Relaxed structures: Co(0001) on Ta2O5(111) (B-type pentoxide structure)

The metal film is strained to fit the substrate, and the learned potential PET-MAD placed it. DFT then relaxed the substrate's upper half and the film's two nearest planes, with the rest of the film rigid.

The substrate's slab alone (60 O and 24 Ta atoms), relaxed in r2SCAN+rVV10:
84
Lattice="6.8346 0 0 -0.9056 14.6507 0 0 0 27.8215" pbc="T T F"
O 2.643 1.044 5.5
O 2.19 8.37 5.5
O 0.061 6.979 5.936
O -0.392 14.304 5.936
O 2.413 4.797 5.952
O 1.961 12.122 5.952
O 0.587 2.85 6.247
O 0.134 10.175 6.247
Ta 2.49 2.67 6.421
O 4.475 2.781 6.409
Ta 2.071 6.576 6.381
Ta 2.038 9.995 6.421
O 4.022 10.106 6.409
Ta 1.618 13.901 6.381
O 3.934 6.971 7.013
O 3.481 14.296 7.013
O 5.806 4.953 7.202
O 5.353 12.278 7.202
Ta 5.79 6.835 7.433
Ta 5.337 14.161 7.433
Ta 5.96 3.128 7.468
Ta 5.508 10.454 7.468
O 1.188 6.394 7.989
O 0.735 13.72 7.989
O 2.382 2.05 8.139
O 1.929 9.376 8.139
O 6.637 1.28 8.318
O 6.184 8.605 8.318
O 0.588 3.772 9.036
O 0.135 11.097 9.036
O 4.845 3.111 9.109
O 4.392 10.436 9.109
O 5.779 6.126 9.492
O 5.326 13.452 9.492
Ta 1.219 1.891 9.84
O 2.915 5.445 9.83
Ta 1.007 5.528 9.813
Ta 0.767 9.217 9.84
O 2.462 12.77 9.83
Ta 0.554 12.854 9.813
O 1.555 0.135 10.263
O 1.102 7.46 10.263
O 4.431 0.711 10.404
O 3.978 8.037 10.404
O 2.631 2.698 10.835
Ta 4.566 2.664 10.826
Ta 4.349 6.279 10.811
O 2.179 10.024 10.835
Ta 4.113 9.989 10.826
Ta 3.897 13.605 10.811
O 6.557 2.119 11.063
O 6.105 9.445 11.063
O 0.639 5.053 11.564
O 0.186 12.378 11.564
O 4.917 4.396 11.655
O 4.463 11.721 11.655
O 5.677 6.858 12.308
O 5.224 14.183 12.308
O 3.09 6.133 12.485
O 2.637 13.461 12.486
O 4.501 1.792 12.823
O 4.049 9.115 12.823
O 1.655 1.275 13.108
O 1.203 8.598 13.108
Ta 6.526 1.283 13.23
Ta 6.376 5.018 13.223
Ta 6.074 8.608 13.23
Ta 5.923 12.344 13.224
O 6.571 3.218 13.564
O 6.117 10.543 13.563
Ta 3.123 1.745 14.07
Ta 2.671 9.071 14.069
Ta 2.98 5.637 14.208
Ta 2.528 12.962 14.208
O 1.002 5.575 14.255
O 0.548 12.9 14.257
O 4.853 5.328 14.394
O 4.401 12.655 14.396
O 2.885 3.535 14.566
O 2.434 10.86 14.559
O 6.255 0.811 14.874
O 5.803 8.136 14.875
O 3.373 0.106 15.024
O 2.922 7.431 15.024

The substrate's slab alone (60 O and 24 Ta atoms), relaxed in r2SCAN+rVV10:
84
Lattice="6.8346 0 0 -0.9056 14.6507 0 0 0 27.8215" pbc="T T F"
O 2.643 1.044 5.5
O 2.19 8.37 5.5
O 0.061 6.979 5.936
O -0.392 14.304 5.936
O 2.413 4.797 5.952
O 1.961 12.122 5.952
O 0.587 2.85 6.247
O 0.134 10.175 6.247
Ta 2.49 2.67 6.421
O 4.475 2.781 6.409
Ta 2.071 6.576 6.381
Ta 2.038 9.995 6.421
O 4.022 10.106 6.409
Ta 1.618 13.901 6.381
O 3.934 6.971 7.013
O 3.481 14.296 7.013
O 5.806 4.953 7.202
O 5.353 12.278 7.202
Ta 5.79 6.835 7.433
Ta 5.337 14.161 7.433
Ta 5.96 3.128 7.468
Ta 5.508 10.454 7.468
O 1.188 6.394 7.989
O 0.735 13.72 7.989
O 2.382 2.05 8.139
O 1.929 9.376 8.139
O 6.637 1.28 8.318
O 6.184 8.605 8.318
O 0.588 3.772 9.036
O 0.135 11.097 9.036
O 4.845 3.111 9.109
O 4.392 10.436 9.109
O 5.779 6.126 9.492
O 5.326 13.452 9.492
Ta 1.219 1.891 9.84
O 2.915 5.445 9.83
Ta 1.007 5.528 9.813
Ta 0.767 9.217 9.84
O 2.462 12.77 9.83
Ta 0.554 12.854 9.813
O 1.555 0.135 10.263
O 1.102 7.46 10.263
O 4.431 0.711 10.404
O 3.978 8.037 10.404
O 2.602 2.733 10.811
Ta 4.529 2.683 10.839
Ta 4.335 6.288 10.827
Ta 4.076 10.008 10.839
O 2.149 10.059 10.811
Ta 3.883 13.613 10.827
O 6.577 2.06 11.168
O 6.124 9.385 11.168
O 4.949 4.407 11.632
O 0.685 5.067 11.561
O 4.496 11.733 11.632
O 0.232 12.392 11.561
O 5.734 6.898 12.345
O 5.281 14.223 12.345
O 3.158 6.123 12.532
O 2.705 13.448 12.532
O 4.341 1.796 12.663
O 3.889 9.121 12.663
Ta 6.573 1.354 13.222
Ta 6.421 5.06 13.211
Ta 6.12 8.679 13.222
Ta 5.968 12.386 13.211
O 6.568 3.235 13.466
O 6.115 10.56 13.466
O 1.595 1.213 13.639
O 1.142 8.538 13.639
Ta 3.052 5.515 14.248
Ta 2.599 12.84 14.248
Ta 3.457 1.607 14.268
O 1.064 5.409 14.27
Ta 3.004 8.933 14.268
O 0.611 12.735 14.27
O 4.954 5.336 14.426
O 4.501 12.661 14.426
O 5.471 1.205 14.716
O 3.12 3.386 14.707
O 5.019 8.53 14.716
O 2.667 10.711 14.707
O 2.893 7.147 15.161
O 2.44 14.473 15.16

The strained film alone (76 Co atoms), relaxed in r2SCAN+rVV10:
76
Lattice="6.8346 0 0 -0.9056 14.6507 0 0 0 27.8215" pbc="T T F"
Co 1.655 0.102 17.465
Co 4.132 0.873 17.464
Co 6.596 1.644 17.465
Co 2.238 2.415 17.464
Co 4.702 3.187 17.465
Co 0.344 3.957 17.464
Co 2.808 4.729 17.465
Co 5.284 5.499 17.464
Co 0.916 6.271 17.465
Co 3.389 7.042 17.464
Co 5.857 7.813 17.464
Co 1.494 8.584 17.465
Co 3.965 9.355 17.464
Co -0.401 10.126 17.465
Co 2.072 10.897 17.464
Co 4.538 11.669 17.465
Co 0.179 12.439 17.464
Co 2.643 13.211 17.465
Co 5.121 13.981 17.464
Co 0.271 0.219 19.394
Co 2.744 0.99 19.393
Co 5.212 1.762 19.394
Co 0.85 2.532 19.393
Co 3.318 3.304 19.394
Co 5.79 4.074 19.393
Co 1.424 4.846 19.394
Co 3.896 5.616 19.393
Co 6.365 6.388 19.394
Co 2.002 7.159 19.393
Co 4.472 7.93 19.394
Co 0.107 8.701 19.394
Co 2.578 9.472 19.394
Co 5.048 10.243 19.394
Co 0.685 11.014 19.394
Co 3.154 11.786 19.394
Co 5.626 12.556 19.393
Co 1.259 13.328 19.394
Co 3.732 14.098 19.393
Co 1.619 0.149 21.428
Co 4.089 0.92 21.428
Co 6.559 1.692 21.428
Co 2.195 2.463 21.428
Co 4.666 3.234 21.428
Co 0.301 4.005 21.428
Co 2.772 4.776 21.428
Co 5.242 5.547 21.428
Co 0.878 6.318 21.428
Co 3.348 7.089 21.428
Co 5.818 7.86 21.428
Co 1.454 8.631 21.428
Co 3.925 9.402 21.428
Co -0.44 10.174 21.428
Co 2.031 10.945 21.428
Co 4.501 11.716 21.428
Co 0.137 12.487 21.428
Co 2.607 13.258 21.428
Co 5.077 14.029 21.428
Co 0.164 0.406 23.432
Co 2.634 1.178 23.432
Co 5.105 1.949 23.432
Co 0.741 2.72 23.432
Co 3.211 3.491 23.432
Co 5.681 4.262 23.432
Co 1.317 5.033 23.432
Co 3.787 5.804 23.432
Co 6.258 6.575 23.432
Co 1.893 7.346 23.432
Co 4.364 8.117 23.432
Co 0 8.888 23.432
Co 2.47 9.66 23.432
Co 4.94 10.431 23.432
Co 0.576 11.202 23.432
Co 3.046 11.973 23.432
Co 5.517 12.744 23.432
Co 1.152 13.515 23.432
Co 3.623 14.286 23.432
